Relaxed crystal structures

Th2NiTe (Pnma), relaxed in PBE:
{"group": "Pnma", "cell": {"a": 8.321, "b": 4.287, "c": 11.551}, "sites": [["Th", "4c", 0.2132, 0.25, 0.9387], ["Th", "4c", 0.4618, 0.25, 0.2049], ["Ni", "4c", 0.0678, 0.25, 0.5231], ["Te", "4c", 0.3286, 0.25, 0.6547]]}
